Relaxed structures from a DFT study of F on O's site next to F on O's site in HfZrO4 (Pc)

They can include metastable forms and reference structures, such as a clean host or a free molecule. Learned potentials proposed many of the starting structures, and made any amorphous part.

A periodic cell (F2Hf24O94Zr24, charge +2), relaxed in HSE06:
144
Lattice="-5.2703 -10.0914 5.0721 -5.2277 5.0457 -10.1443 5.2845 -5.0457 -10.1443" pbc="T T T"
Zr -0.098 -1.188 -17.75
O -1.39 -4.878 -16.469
O -1.34 0.157 -16.471
O -0.617 -2.215 -15.913
Hf 0.088 -3.985 -15.275
Hf -2.443 -6.252 -15.201
Hf -2.408 -1.183 -15.207
O -3.791 -0.186 -13.958
O -3.791 -5.225 -13.945
O -1.161 -4.865 -13.942
O -1.19 0.218 -13.942
O -4.511 -7.916 -13.406
O -1.891 -7.22 -13.399
O -4.508 -2.861 -13.414
F 0.711 -2.831 -13.439
O -1.842 -2.181 -13.41
Zr -2.75 -8.906 -12.678
Zr -5.386 -6.229 -12.674
Zr -0.118 -6.24 -12.651
Zr -2.764 -3.858 -12.67
Zr -2.779 1.203 -12.677
Zr 2.598 -3.904 -12.627
Zr -0.185 -1.052 -12.625
O -3.959 -10.321 -11.383
O -1.34 -9.858 -11.397
O -4.008 -5.238 -11.405
O 1.267 -5.219 -11.418
O -1.376 -4.852 -11.407
O 3.893 -4.875 -11.39
O -4.012 -0.181 -11.41
O -1.383 0.192 -11.408
O -3.313 -7.92 -10.855
O -5.954 -7.246 -10.868
O -0.679 -7.213 -10.857
O -3.331 -2.864 -10.878
O 1.912 -2.834 -10.926
O -5.958 -2.196 -10.869
O -0.695 -2.189 -10.897
O -3.321 2.181 -10.843
Hf -2.433 -1.207 -10.156
Hf -2.363 -11.14 -10.098
Hf -5.047 -8.911 -10.144
Hf 0.226 -8.899 -10.143
Hf -2.429 -6.214 -10.14
Hf 2.836 -6.236 -10.119
Hf -5.067 -3.883 -10.146
Hf 0.203 -3.871 -10.142
Hf -5.063 1.167 -10.134
O -1.192 -9.904 -8.874
O -3.811 -5.228 -8.878
O 1.452 -5.219 -8.884
O -6.44 -4.863 -8.876
O -1.181 -4.861 -8.88
O 4.08 -4.872 -8.871
O -3.805 -0.208 -8.903
O -6.435 0.173 -8.864
O -1.187 0.178 -8.886
O -3.834 -10.286 -8.841
O -1.953 -12.281 -8.357
O 0.732 -2.86 -8.352
O -4.547 -7.918 -8.331
O 0.728 -7.909 -8.336
O -7.177 -7.205 -8.32
O -1.91 -7.218 -8.334
O 3.365 -7.232 -8.324
O -4.535 -2.875 -8.349
O -7.17 -2.18 -8.33
O -1.903 -2.176 -8.348
O -4.51 2.148 -8.28
Zr -2.723 1.114 -7.706
Zr -0.142 -11.285 -7.582
Zr -2.777 -8.876 -7.571
Zr 2.469 -8.912 -7.609
Zr -5.396 -6.219 -7.599
Zr -0.14 -6.221 -7.603
Zr -8.025 -3.876 -7.607
Zr -2.766 -3.864 -7.607
Zr 2.501 -3.87 -7.596
Zr -5.403 -1.218 -7.616
Zr -0.127 -1.196 -7.592
O -4.033 -0.121 -6.365
O 1.218 -10.281 -6.329
O -4.041 -10.245 -6.304
O -1.41 -9.917 -6.329
O -9.273 -5.236 -6.325
O -4.016 -5.217 -6.331
O 1.245 -5.236 -6.338
O -6.647 -4.849 -6.327
O -1.385 -4.848 -6.332
O -1.426 0.207 -6.329
O -0.726 -12.306 -5.811
O -3.337 -7.883 -5.784
O 1.941 -7.912 -5.789
O -5.964 -7.223 -5.784
O -0.706 -7.234 -5.801
O -8.597 -2.866 -5.79
O 1.918 -2.858 -5.801
O -3.347 -2.825 -5.812
O -5.959 -2.17 -5.784
O -0.71 -2.176 -5.788
F -3.332 2.197 -5.706
Hf 0.193 -13.968 -5.054
Hf -2.451 -11.265 -5.06
Hf 0.182 -8.911 -5.063
Hf -7.695 -6.218 -5.067
Hf -2.433 -6.203 -5.063
Hf -5.068 -3.867 -5.069
Hf 0.19 -3.878 -5.08
Hf -2.442 -1.173 -5.055
Hf -5.058 -8.88 -5.04
O -3.819 -10.262 -3.79
O -1.19 -9.913 -3.803
O -9.081 -5.235 -3.793
O -3.823 -5.213 -3.804
O -6.452 -4.868 -3.797
O -1.194 -4.855 -3.801
O -3.822 -0.072 -3.826
O -1.176 0.176 -3.793
O -1.916 -12.28 -3.278
O -1.921 -7.219 -3.266
O 0.7 -2.875 -3.268
O -4.536 -2.845 -3.274
O -1.932 -2.154 -3.254
O -4.553 -7.907 -3.248
O -7.184 -7.233 -3.247
Zr -2.776 -8.903 -2.519
Zr -5.406 -6.219 -2.524
Zr -0.155 -6.227 -2.528
Zr -2.771 -3.865 -2.532
Zr -0.133 -1.195 -2.527
O -4.049 -10.269 -1.252
O -1.414 -9.916 -1.257
O -4.028 -5.228 -1.26
O -1.405 -4.856 -1.252
O -3.369 -7.892 -0.716
O -6.035 -7.225 -0.714
O -3.345 -2.855 -0.72
O -0.712 -2.19 -0.707
Hf -2.462 -11.269 0.008
Hf -5.087 -8.904 0.005
Hf -2.456 -6.219 0.005
O -3.84 -10.271 1.269
O -3.848 -5.226 1.268
O -4.579 -7.914 1.814

A periodic cell (F2Hf24O94Zr24, charge -2), relaxed in HSE06:
144
Lattice="-5.2703 -10.0914 5.0721 -5.2277 5.0457 -10.1443 5.2845 -5.0457 -10.1443" pbc="T T T"
Zr -0.121 -1.188 -17.752
O -1.362 -4.884 -16.506
O -1.362 0.174 -16.51
O -0.689 -2.223 -15.98
O -3.284 -2.876 -15.895
Hf 0.207 -3.95 -15.34
Hf -2.419 -6.23 -15.212
Hf -2.355 -1.152 -15.178
O -3.793 -5.229 -13.953
O -1.163 -4.829 -13.989
O -1.228 0.246 -13.982
O -3.8 -0.227 -13.929
F 0.923 -2.657 -13.833
O -4.543 -7.899 -13.457
O -1.891 -7.198 -13.423
O -4.506 -2.877 -13.379
O -1.763 -2.212 -13.34
Zr -2.776 -8.867 -12.704
Zr -5.392 -6.225 -12.663
Zr -0.097 -6.153 -12.676
Zr -2.729 -3.854 -12.683
Zr -2.708 1.141 -12.688
Zr 2.295 -3.652 -12.271
Zr 0.07 -1.439 -12.341
O -4.015 -10.273 -11.414
O -1.403 -9.887 -11.431
O -4.002 -5.221 -11.399
O -1.396 -4.895 -11.409
O 3.906 -4.884 -11.407
O -4.006 -0.181 -11.409
O -1.367 0.165 -11.374
O 1.297 -5.37 -11.338
O -3.326 -7.901 -10.903
O -0.687 -7.248 -10.857
O -5.906 -7.214 -10.798
O -3.264 -2.857 -10.847
O -5.918 -2.178 -10.839
O -3.303 2.181 -10.849
O -0.614 -2.075 -10.481
Hf -2.472 -11.224 -10.255
Hf 2.838 -6.217 -10.151
Hf -5.056 1.179 -10.161
Hf -5.077 -8.938 -10.091
Hf 0.194 -8.912 -10.118
Hf -2.432 -6.238 -10.137
Hf -5.039 -3.879 -10.146
Hf 0.214 -3.904 -10.106
O 2.173 -3.235 -10.127
Hf -2.443 -1.146 -10.104
O -3.733 -10.254 -8.88
O -1.16 -10.043 -8.9
O -3.813 -5.239 -8.866
O -6.417 -4.852 -8.879
O -1.237 -4.886 -8.863
O 4.079 -4.891 -8.882
O -3.838 -0.182 -8.881
O -6.434 0.177 -8.892
O 1.384 -5.364 -8.822
O -1.216 0.225 -8.848
F -1.852 -12.442 -8.573
O -1.889 -7.278 -8.354
O -4.546 2.175 -8.368
O 0.682 -7.981 -8.27
O -4.529 -7.911 -8.322
O -7.168 -7.192 -8.292
O 3.349 -7.236 -8.337
O -4.546 -2.888 -8.33
O -7.171 -2.178 -8.343
O -1.996 -2.12 -8.231
O 0.603 -2.977 -8.112
Zr 2.453 -3.856 -7.681
Zr -0.078 -11.243 -7.572
Zr -2.764 -8.927 -7.576
Zr 2.49 -8.882 -7.599
Zr -5.388 -6.22 -7.608
Zr -0.139 -6.22 -7.585
Zr -8.019 -3.871 -7.618
Zr -2.764 -3.86 -7.577
Zr -5.405 -1.203 -7.644
Zr -0.18 -1.205 -7.581
Zr -2.761 1.191 -7.637
O -4.02 -0.216 -6.361
O 1.24 -10.289 -6.322
O -1.354 -9.901 -6.348
O 1.256 -5.251 -6.304
O -9.269 -5.235 -6.344
O -4.027 -5.207 -6.319
O -1.39 -4.872 -6.324
O -6.654 -4.839 -6.338
O -1.416 0.195 -6.33
O -4.017 -10.161 -6.235
O -0.797 -12.348 -5.911
O -3.351 2.209 -5.917
O -3.338 -7.857 -5.783
O -5.957 -7.205 -5.785
O -0.7 -7.227 -5.753
O 1.956 -2.88 -5.752
O -8.628 -2.839 -5.816
O -5.972 -2.185 -5.803
O -3.328 -2.849 -5.743
O -0.72 -2.179 -5.735
Hf 0.154 -13.994 -5.109
Hf -2.527 -11.335 -5.101
Hf 0.184 -8.912 -5.055
Hf -7.701 -6.211 -5.086
Hf 0.215 -3.862 -5.077
Hf -5.059 -3.844 -5.056
Hf -5.104 -8.886 -5.038
Hf -2.437 -6.212 -5.044
Hf -2.441 -1.128 -4.998
O -1.086 0.077 -3.867
O -3.872 -10.315 -3.773
O -1.21 -9.91 -3.822
O -9.085 -5.215 -3.819
O -3.825 -5.214 -3.786
O -1.191 -4.853 -3.798
O -6.455 -4.844 -3.812
O -3.875 -0.058 -3.782
O -7.177 -7.2 -3.285
O 0.721 -2.887 -3.261
O -4.542 -7.908 -3.25
O -1.921 -7.229 -3.241
O -4.557 -2.837 -3.245
O -1.954 -2.17 -3.217
O -1.925 -12.195 -3.114
Zr -0.152 -1.184 -2.55
Zr -2.788 -8.95 -2.54
Zr -5.414 -6.219 -2.539
Zr -0.152 -6.222 -2.535
Zr -2.79 -3.853 -2.507
O -1.402 -9.893 -1.254
O -1.416 -4.881 -1.27
O -4.046 -10.286 -1.25
O -4.062 -5.238 -1.245
O -5.994 -7.233 -0.764
O -3.335 -7.909 -0.728
O -3.331 -2.919 -0.657
O -0.729 -2.211 -0.733
Hf -2.442 -11.286 0.007
Hf -5.096 -8.926 -0.008
Hf -2.46 -6.228 -0.008
O -3.789 -10.252 1.265
O -3.808 -5.234 1.283
O -4.586 -7.899 1.793

A periodic cell (F2Hf24O94Zr24, charge +2), relaxed in DD-r2SCAN (20.5% exact exchange):
144
Lattice="-5.2573 -10.0683 5.0593 -5.2122 5.0342 -10.1186 5.2723 -5.0342 -10.1186" pbc="T T T"
Zr -0.094 -1.185 -17.707
O -1.374 -4.865 -16.429
O -1.327 0.159 -16.429
O -0.607 -2.205 -15.858
Hf -2.433 -6.236 -15.164
Hf 0.094 -3.976 -15.236
Hf -2.399 -1.18 -15.169
O -3.785 -5.222 -13.913
O -1.16 -4.847 -13.91
O -3.784 -0.195 -13.924
O -1.19 0.22 -13.91
O -4.505 -7.911 -13.362
O -1.891 -7.193 -13.355
O -4.501 -2.867 -13.37
F 0.71 -2.838 -13.398
O -1.839 -2.17 -13.368
Zr -2.739 -8.889 -12.647
Zr -5.368 -6.215 -12.643
Zr -0.114 -6.226 -12.621
Zr -2.753 -3.853 -12.638
Zr 2.592 -3.896 -12.596
Zr -0.178 -1.054 -12.597
Zr -2.767 1.197 -12.644
O -3.939 -10.303 -11.356
O -1.328 -9.836 -11.369
O -3.987 -5.231 -11.376
O 1.272 -5.212 -11.387
O 3.892 -4.863 -11.362
O -1.362 -4.84 -11.378
O -3.99 -0.187 -11.379
O -1.368 0.194 -11.379
O 1.91 -2.831 -10.888
O -0.688 -2.183 -10.859
O -3.299 -7.909 -10.815
O -5.933 -7.228 -10.828
O -0.673 -7.195 -10.818
O -3.316 -2.863 -10.837
O -5.937 -2.189 -10.829
O -3.306 2.17 -10.801
Hf -2.357 -11.117 -10.076
Hf -5.034 -8.895 -10.118
Hf 0.226 -8.883 -10.118
Hf -2.421 -6.2 -10.115
Hf 2.829 -6.221 -10.094
Hf -5.052 -3.878 -10.121
Hf 0.202 -3.866 -10.116
Hf -2.425 -1.202 -10.13
Hf -5.049 1.16 -10.108
O -1.196 -9.876 -8.856
O -3.806 -5.226 -8.858
O 1.443 -5.217 -8.863
O 4.063 -4.855 -8.852
O -6.428 -4.848 -8.857
O -1.184 -4.845 -8.86
O -3.801 -0.216 -8.88
O -1.188 0.181 -8.867
O -3.829 -10.274 -8.824
O -6.424 0.178 -8.845
O -1.954 -12.245 -8.329
O -4.541 -7.914 -8.3
O 0.719 -7.904 -8.305
O -7.164 -7.18 -8.289
O -1.911 -7.192 -8.303
O 3.348 -7.206 -8.292
O -4.53 -2.881 -8.318
O 0.724 -2.867 -8.321
O -7.157 -2.166 -8.298
O -1.903 -2.162 -8.318
O -4.506 2.13 -8.247
Zr -2.715 1.112 -7.683
Zr -0.139 -11.259 -7.566
Zr -2.766 -8.86 -7.554
Zr 2.465 -8.896 -7.591
Zr -5.379 -6.206 -7.58
Zr -0.136 -6.207 -7.585
Zr -8.001 -3.87 -7.589
Zr -2.756 -3.859 -7.588
Zr 2.496 -3.864 -7.577
Zr -5.385 -1.214 -7.596
Zr -0.124 -1.193 -7.574
O 1.225 -10.264 -6.313
O -4.019 -10.228 -6.29
O -1.396 -9.893 -6.313
O -9.239 -5.229 -6.309
O -3.996 -5.211 -6.315
O 1.251 -5.23 -6.32
O -6.62 -4.836 -6.312
O -1.372 -4.836 -6.316
O -4.012 -0.126 -6.345
O -1.412 0.208 -6.312
O -0.721 -12.277 -5.786
O -3.323 -7.872 -5.758
O 1.942 -7.9 -5.761
O -5.943 -7.205 -5.756
O -0.699 -7.215 -5.773
O -8.569 -2.865 -5.762
O 1.917 -2.857 -5.773
O -3.334 -2.824 -5.785
O -5.938 -2.163 -5.756
O -0.704 -2.17 -5.76
F -3.32 2.184 -5.679
Hf 0.183 -8.895 -5.051
Hf -7.674 -6.203 -5.054
Hf -2.426 -6.189 -5.051
Hf -5.054 -3.862 -5.057
Hf 0.19 -3.873 -5.067
Hf 0.193 -13.941 -5.043
Hf -2.444 -11.238 -5.049
Hf -5.044 -8.866 -5.029
Hf -2.435 -1.169 -5.044
O -3.815 -10.249 -3.784
O -1.193 -9.885 -3.797
O -9.064 -5.231 -3.788
O -3.819 -5.211 -3.797
O -6.441 -4.851 -3.791
O -1.197 -4.839 -3.795
O -3.818 -0.082 -3.817
O -1.179 0.181 -3.787
O -1.919 -12.243 -3.261
O -4.531 -2.852 -3.256
O -4.549 -7.903 -3.23
O -7.174 -7.205 -3.227
O -1.923 -7.194 -3.248
O 0.691 -2.882 -3.248
O -1.935 -2.14 -3.235
Zr -2.767 -8.886 -2.514
Zr -5.39 -6.206 -2.519
Zr -0.152 -6.213 -2.522
Zr -2.762 -3.859 -2.526
Zr -0.132 -1.193 -2.522
O -1.402 -9.891 -1.255
O -4.01 -5.222 -1.256
O -4.03 -10.251 -1.249
O -1.393 -4.843 -1.249
O -3.357 -7.88 -0.703
O -6.017 -7.21 -0.702
O -3.333 -2.854 -0.705
O -0.706 -2.183 -0.691
Hf -2.456 -11.243 0.007
Hf -5.074 -8.889 0.004
Hf -2.45 -6.205 0.004
O -3.837 -10.256 1.262
O -3.846 -5.225 1.261
O -4.574 -7.909 1.819

A periodic cell (F2Hf24O94Zr24, charge -2), relaxed in DD-r2SCAN (20.5% exact exchange):
144
Lattice="-5.2573 -10.0683 5.0593 -5.2122 5.0342 -10.1186 5.2723 -5.0342 -10.1186" pbc="T T T"
Zr -0.109 -1.183 -17.719
O -1.344 -4.87 -16.477
O -1.341 0.181 -16.478
O -3.263 -2.873 -15.853
O -0.676 -2.212 -15.941
Hf 0.217 -3.939 -15.313
Hf -2.404 -6.213 -15.186
Hf -2.341 -1.147 -15.153
O -1.156 -4.808 -13.967
O -1.222 0.251 -13.96
O -3.782 -5.223 -13.932
O -3.789 -0.232 -13.91
F 0.937 -2.656 -13.813
O -4.531 -7.89 -13.425
O -1.886 -7.168 -13.39
O -4.494 -2.88 -13.347
O -1.752 -2.196 -13.309
Zr -2.759 -8.847 -12.683
Zr -0.087 -6.139 -12.656
Zr -2.713 -3.845 -12.665
Zr -2.693 1.14 -12.667
Zr -5.367 -6.207 -12.641
Zr 2.307 -3.637 -12.252
Zr 0.087 -1.431 -12.328
O -3.99 -10.249 -11.396
O -1.385 -9.861 -11.411
O -3.976 -5.21 -11.382
O -1.377 -4.878 -11.391
O 3.91 -4.873 -11.385
O -3.98 -0.183 -11.392
O -1.348 0.169 -11.359
O 1.306 -5.357 -11.323
O -3.308 -7.885 -10.873
O -5.879 -7.191 -10.769
O -0.676 -7.227 -10.83
O -3.245 -2.853 -10.818
O -5.891 -2.167 -10.809
O -3.283 2.173 -10.819
O -0.596 -2.062 -10.452
Hf -2.459 -11.198 -10.239
Hf -5.058 -8.918 -10.078
Hf 0.198 -8.894 -10.105
Hf -2.418 -6.218 -10.124
Hf 2.836 -6.203 -10.136
Hf -5.019 -3.87 -10.132
Hf 0.22 -3.894 -10.093
O 2.174 -3.226 -10.099
Hf -2.427 -1.141 -10.093
Hf -5.037 1.173 -10.148
O -3.727 -10.243 -8.865
O -1.161 -10.008 -8.889
O -3.804 -5.233 -8.859
O -1.234 -4.865 -8.857
O 4.071 -4.875 -8.873
O -6.403 -4.833 -8.872
O -3.828 -0.19 -8.876
O -6.419 0.185 -8.884
O 1.381 -5.356 -8.818
O -1.212 0.232 -8.843
F -1.834 -12.398 -8.56
O 0.679 -7.972 -8.252
O -4.518 -7.903 -8.301
O -7.15 -7.164 -8.273
O -1.886 -7.247 -8.334
O 3.339 -7.209 -8.317
O -4.536 -2.893 -8.31
O -7.154 -2.162 -8.324
O -4.536 2.159 -8.35
O -1.992 -2.103 -8.213
O 0.598 -2.983 -8.088
Zr 2.456 -3.848 -7.674
Zr -0.074 -11.217 -7.569
Zr -2.749 -8.906 -7.569
Zr 2.491 -8.864 -7.593
Zr -5.366 -6.203 -7.601
Zr -0.131 -6.205 -7.578
Zr -7.992 -3.863 -7.612
Zr -2.748 -3.851 -7.571
Zr -5.383 -1.198 -7.637
Zr -0.171 -1.201 -7.576
Zr -2.747 1.187 -7.633
O -3.996 -0.217 -6.357
O 1.249 -10.269 -6.319
O -1.338 -9.877 -6.343
O -9.231 -5.226 -6.339
O -4.001 -5.197 -6.315
O 1.269 -5.243 -6.301
O -1.372 -4.855 -6.319
O -6.621 -4.823 -6.333
O -1.398 0.199 -6.327
O -3.993 -10.135 -6.229
O -0.79 -12.322 -5.903
O -3.332 2.203 -5.908
O -3.319 -7.84 -5.766
O -5.932 -7.183 -5.77
O -8.596 -2.835 -5.8
O -5.946 -2.175 -5.787
O -0.689 -7.206 -5.737
O 1.961 -2.876 -5.734
O -3.31 -2.844 -5.728
O -0.708 -2.167 -5.717
Hf 0.16 -13.964 -5.107
Hf -2.515 -11.307 -5.097
Hf 0.189 -8.894 -5.056
Hf -7.674 -6.193 -5.085
Hf 0.22 -3.853 -5.077
Hf -5.04 -3.838 -5.057
Hf -5.084 -8.866 -5.039
Hf -2.425 -6.193 -5.044
Hf -2.431 -1.119 -4.999
O -1.094 0.097 -3.864
O -3.863 -10.297 -3.777
O -1.207 -9.882 -3.828
O -9.061 -5.209 -3.823
O -3.817 -5.208 -3.792
O -6.439 -4.824 -3.817
O -1.189 -4.832 -3.803
O -3.864 -0.062 -3.789
O -7.159 -7.172 -3.28
O 0.715 -2.89 -3.253
O -4.532 -7.9 -3.243
O -1.918 -7.2 -3.234
O -4.547 -2.841 -3.239
O -1.953 -2.152 -3.212
O -1.923 -12.155 -3.103
Zr -0.149 -1.177 -2.557
Zr -2.775 -8.929 -2.546
Zr -5.393 -6.202 -2.546
Zr -0.144 -6.205 -2.542
Zr -2.775 -3.844 -2.514
O -4.022 -10.266 -1.258
O -1.384 -9.864 -1.263
O -4.038 -5.228 -1.255
O -1.4 -4.866 -1.278
O -5.969 -7.211 -0.762
O -3.319 -7.894 -0.725
O -3.314 -2.915 -0.654
O -0.719 -2.203 -0.732
Hf -2.432 -11.256 -0.006
Hf -5.081 -8.907 -0.019
Hf -2.45 -6.211 -0.021
O -3.786 -10.236 1.247
O -3.802 -5.229 1.263
O -4.573 -7.89 1.786

A periodic cell (F2Hf24O94Zr24, charge +2), relaxed in r2SCAN:
144
Lattice="-5.2808 -10.1022 5.078 -5.2348 5.0511 -10.1561 5.2962 -5.0511 -10.1561" pbc="T T T"
Zr -0.091 -1.19 -17.774
O -1.383 -4.881 -16.486
O -1.334 0.16 -16.486
O -0.61 -2.216 -15.914
Hf 0.095 -3.99 -15.294
Hf -2.442 -6.258 -15.222
Hf -2.408 -1.184 -15.229
O -3.796 -5.243 -13.964
O -1.16 -4.861 -13.96
O -3.797 -0.198 -13.976
O -1.191 0.226 -13.962
O -4.529 -7.94 -13.412
O -1.903 -7.215 -13.405
O -4.525 -2.879 -13.42
F 0.708 -2.851 -13.445
O -1.852 -2.174 -13.418
Zr -2.75 -8.919 -12.697
Zr -5.39 -6.236 -12.692
Zr -0.112 -6.247 -12.67
Zr -2.763 -3.866 -12.688
Zr -2.778 1.201 -12.695
Zr 2.605 -3.909 -12.645
Zr -0.178 -1.055 -12.646
O -3.958 -10.338 -11.395
O -1.335 -9.866 -11.408
O -4.008 -5.25 -11.415
O 1.275 -5.229 -11.426
O -1.372 -4.855 -11.417
O 3.907 -4.879 -11.401
O -4.011 -0.188 -11.419
O -1.377 0.195 -11.418
O -3.313 -7.932 -10.853
O -5.959 -7.255 -10.865
O -0.675 -7.222 -10.855
O -3.331 -2.87 -10.876
O 1.921 -2.839 -10.924
O -5.964 -2.2 -10.867
O -0.691 -2.194 -10.897
O -3.321 2.18 -10.84
Hf -5.053 -8.925 -10.159
Hf 0.229 -8.912 -10.158
Hf -2.43 -6.221 -10.156
Hf -5.073 -3.892 -10.161
Hf 0.205 -3.879 -10.156
Hf -2.434 -1.207 -10.171
Hf -2.365 -11.152 -10.114
Hf 2.844 -6.242 -10.134
Hf -5.069 1.164 -10.148
O -3.842 -10.311 -8.856
O -1.197 -9.907 -8.889
O -3.818 -5.246 -8.891
O 1.454 -5.237 -8.896
O -6.452 -4.861 -8.889
O -1.184 -4.859 -8.893
O 4.087 -4.869 -8.885
O -3.814 -0.22 -8.914
O -6.448 0.181 -8.877
O -1.187 0.184 -8.9
O -1.965 -12.284 -8.359
O 0.724 -2.879 -8.352
O -4.564 -7.942 -8.332
O 0.718 -7.934 -8.336
O -7.199 -7.202 -8.32
O -1.922 -7.214 -8.334
O 3.36 -7.228 -8.324
O -4.553 -2.894 -8.349
O -7.192 -2.171 -8.33
O -1.915 -2.168 -8.35
O -4.529 2.136 -8.28
Zr -2.726 1.115 -7.714
Zr -0.138 -11.298 -7.596
Zr -2.778 -8.889 -7.584
Zr 2.478 -8.926 -7.622
Zr -5.401 -6.227 -7.611
Zr -0.135 -6.228 -7.616
Zr -8.035 -3.883 -7.619
Zr -2.767 -3.872 -7.619
Zr 2.51 -3.878 -7.609
Zr -5.407 -1.219 -7.627
Zr -0.123 -1.198 -7.605
O -4.032 -0.127 -6.367
O -4.04 -10.264 -6.309
O 1.228 -10.299 -6.333
O -1.405 -9.925 -6.334
O -9.283 -5.247 -6.33
O -4.017 -5.229 -6.335
O 1.254 -5.248 -6.341
O -6.652 -4.852 -6.332
O -1.381 -4.852 -6.336
O -1.421 0.209 -6.332
O -0.722 -12.32 -5.803
O -3.338 -7.895 -5.777
O 1.95 -7.923 -5.781
O -5.969 -7.232 -5.775
O -0.702 -7.242 -5.792
O -8.607 -2.872 -5.781
O 1.926 -2.864 -5.793
O -3.348 -2.831 -5.804
O -5.964 -2.173 -5.776
O -0.707 -2.18 -5.78
F -3.335 2.194 -5.698
Hf 0.196 -13.987 -5.064
Hf -2.453 -11.276 -5.07
Hf 0.185 -8.925 -5.073
Hf -7.707 -6.224 -5.075
Hf -2.435 -6.21 -5.072
Hf -5.075 -3.875 -5.079
Hf 0.192 -3.886 -5.089
Hf -2.444 -1.173 -5.065
Hf -5.065 -8.895 -5.05
O -3.827 -10.286 -3.797
O -1.193 -9.915 -3.811
O -9.099 -5.251 -3.802
O -3.831 -5.231 -3.812
O -6.465 -4.865 -3.805
O -1.197 -4.853 -3.809
O -3.83 -0.085 -3.831
O -1.179 0.183 -3.801
O -1.931 -12.282 -3.273
O -1.936 -7.216 -3.261
O -4.556 -2.865 -3.268
O 0.69 -2.894 -3.262
O -4.572 -7.931 -3.243
O -7.209 -7.227 -3.239
O -1.948 -2.145 -3.248
Zr -2.778 -8.916 -2.526
Zr -5.413 -6.226 -2.531
Zr -0.152 -6.234 -2.535
Zr -2.773 -3.873 -2.538
Zr -0.131 -1.197 -2.534
O -1.412 -9.924 -1.256
O -4.03 -5.24 -1.258
O -1.402 -4.859 -1.251
O -4.051 -10.286 -1.25
O -3.373 -7.903 -0.703
O -6.044 -7.235 -0.702
O -3.348 -2.861 -0.706
O -0.709 -2.194 -0.692
Hf -2.466 -11.281 0.005
Hf -5.096 -8.918 0.001
Hf -2.459 -6.226 0.002
O -3.849 -10.293 1.267
O -3.859 -5.245 1.266
O -4.598 -7.938 1.826
